Relaxed structures from a DFT study of a Si dangling bond (backed by two Si and one O) near the interface of SiO2 on Si0.75Ge0.25(001) strained to Si

They can include metastable forms and reference structures, such as a clean host or a free molecule. Learned potentials proposed many of the starting structures, and made any amorphous part.

A reaction's end (Ge20H7O69Si113, charge +1), relaxed in HSE06:
209
Lattice="10.8886 0 0 0 10.8886 0 0.5327 0.1803 30.2467" pbc="T T T"
O 2.814 8.216 0.169
O 8.297 2.736 0.269
Si 4.681 3.877 0.491
Si 1.611 7.182 0.596
Si 3.94 9.344 0.623
Si 1.317 1.33 0.721
Si 7.265 1.551 0.763
Si 9.422 3.798 0.849
Si 7.465 7.402 0.765
Si 9.152 9.138 0.753
H 3.313 4.578 1.024
Si 5.587 8.232 1.933
Si 2.821 0.048 1.976
Si 8.322 5.551 1.981
Si 0.074 8.249 1.996
Si 2.623 5.61 2.078
Si 8.294 10.856 2.108
Si 10.91 2.612 2.177
Si 5.737 2.716 2.153
Si 4.25 6.826 3.309
Si 4.18 1.399 3.358
Si 1.428 4.053 3.396
Si 7.016 4.192 3.428
Si 9.692 6.827 3.393
Si 1.472 9.576 3.362
Si 6.845 9.566 3.417
Si 9.603 1.29 3.535
Si 2.866 2.773 4.744
Si 2.858 8.196 4.681
Si 8.288 8.207 4.72
Ge 5.504 0.033 4.809
Si 8.307 2.769 4.798
Ge 0.101 5.441 4.815
Ge 5.536 5.454 4.785
Ge 0.117 10.835 4.857
Ge 1.506 1.406 6.176
Ge 6.923 1.425 6.192
Si 4.179 4.091 6.183
Si 9.639 4.066 6.216
Ge 1.533 6.851 6.156
Ge 6.946 6.862 6.169
Si 4.149 9.515 6.163
Si 9.6 9.49 6.203
Si 8.289 5.442 7.547
Si 5.535 8.208 7.546
Si 10.992 8.17 7.546
Si 2.835 10.883 7.55
Si 11.003 2.738 7.58
Si 5.539 2.768 7.566
Si 2.861 5.459 7.563
Si 8.286 10.898 7.557
Si 4.176 1.392 8.882
Si 9.626 1.38 8.929
Si 1.504 4.08 8.908
Si 6.935 4.093 8.915
Si 4.196 6.844 8.924
Si 9.644 6.802 8.893
Si 1.466 9.525 8.899
Si 6.909 9.548 8.904
Si 8.285 8.172 10.224
Si 2.872 2.748 10.276
Si 8.287 2.755 10.3
Ge 5.56 5.449 10.302
Ge 10.994 5.415 10.281
Si 2.838 8.211 10.282
Ge 5.516 10.921 10.278
Ge 10.984 10.87 10.304
Si 9.584 9.479 11.648
Ge 1.525 1.379 11.683
Ge 6.881 1.425 11.713
Si 4.206 4.074 11.698
Si 9.643 4.071 11.706
Ge 1.505 6.802 11.683
Ge 6.968 6.841 11.701
Si 4.152 9.576 11.685
Si 11.025 2.725 13.043
Si 10.924 8.115 13.009
Si 5.542 8.244 12.993
Si 8.213 10.826 12.987
Si 2.902 5.437 13.069
Si 8.323 5.437 13.094
Si 2.848 10.91 13.135
Si 5.521 2.789 13.164
Si 9.598 1.293 14.243
Si 1.41 9.439 14.314
Si 1.542 4.06 14.397
Si 4.258 6.892 14.365
Si 6.864 9.531 14.422
Si 6.963 4.14 14.495
Si 9.632 6.808 14.49
Si 4.169 1.423 14.558
Si 10.884 10.758 15.58
Si 8.361 2.653 15.682
Si 2.798 8.162 15.69
Ge 11.078 5.417 15.795
Ge 5.761 5.747 15.832
Si 8.251 8.219 15.791
Si 3.004 2.976 15.935
Ge 5.564 10.917 15.897
O 1.053 0.889 16.301
Si 10.061 3.625 16.954
Si 7.287 1.166 17.134
Si 4.192 4.604 17.066
Si 1.804 6.575 17.102
Si 3.947 9.609 17.091
Si 9.399 9.757 17.076
Si 0.792 2.018 17.432
O 2.297 2.633 17.428
Ge 6.929 7.178 17.492
O 3.014 5.608 17.626
O 8.356 10.909 17.623
H 3.015 10.534 17.79
O 5.01 3.982 18.325
H 9.622 4.003 18.307
O 6.79 2.02 18.428
O 1.087 7.22 18.407
O 9.977 8.96 18.386
Si 5.331 8.564 18.608
O 11.175 1.248 18.759
Si 6.304 3.411 19.092
O 7.533 4.475 19.134
Si 10.621 7.677 19.145
O 9.583 6.422 19.175
Si 8.007 6.021 19.365
O 5.921 9.857 19.446
O 4.766 7.53 19.757
Si 10.908 1.257 20.346
O 5.818 3.118 20.587
O 11.043 8.155 20.628
O 9.324 1.192 20.725
O 0.655 2.62 20.897
Si 5.635 10.409 20.945
O 0.698 10.795 20.941
O 4.646 0.79 21.009
O 7.748 6.319 20.951
O 3.242 2.963 21.255
Si 4.576 7.67 21.363
Si 4.705 2.344 21.454
O 1.587 4.974 21.632
Si 10.94 9.455 21.58
O 7.039 10.884 21.558
O 3.054 7.262 21.712
Si 8.591 0.249 21.829
Si 1.768 3.355 21.793
O 4.933 9.2 21.772
O 9.362 9.719 21.844
O 5.539 6.684 22.196
Si 7.031 6.109 22.39
Si 2.333 6.08 22.54
O 6.995 4.553 22.86
O 5.219 2.526 22.981
O 0.806 9.181 22.972
O 8.724 0.94 23.275
O 1.494 2.84 23.298
O 3.468 5.248 23.341
O 7.743 6.955 23.575
O 1.357 6.714 23.651
Si 6.212 3.495 23.811
H 1.951 3.25 24.034
Si 0.689 8.093 24.15
O 10.044 7.787 24.466
Si 8.1 1.209 24.724
O 7.206 2.555 24.669
O 5.342 4.352 24.878
Si 3.936 5.129 24.864
Si 8.622 7.224 24.898
O 7.219 10.809 25.205
O 4.089 6.585 25.533
O 1.386 8.655 25.478
O 2.768 4.247 25.572
O 9.35 1.466 25.718
O 8.799 5.821 25.708
O 7.978 8.343 25.885
O 5.471 8.831 25.994
H 2.871 10.61 26.095
Si 6.928 9.538 26.17
O 0.801 2.694 26.394
Si 4.555 7.657 26.644
Si 2.167 9.446 26.641
Si 10.186 2.246 26.84
Si 2.074 3.567 26.852
O 9.397 3.623 27.198
Si 9.028 5.201 27.177
O 3.253 8.39 27.27
O 3.176 2.606 27.547
O 5.378 4.1 27.601
O 6.999 10.112 27.698
O 5.444 1.362 27.821
O 5.382 6.793 27.764
O 1.113 9.963 27.765
O 1.673 4.736 27.887
O 10.239 6.028 27.899
O 7.65 5.396 28.003
O 10.358 1.198 28.07
Si 4.667 2.738 28.123
Si 6.071 5.42 28.255
Si 6.192 0.204 28.692
Si 0.602 5.524 28.794
Si 11.069 10.807 28.773
O 9.979 9.804 29.446
O 1.402 6.725 29.531
O 5.111 10.223 29.534
H 7.713 7.32 29.584
O 7.189 0.978 29.701
O 4.629 2.929 29.748
O 10.895 4.494 29.876
O 5.838 5.277 29.881
O 1.05 0.445 30.025
H 2.456 2.522 30.091
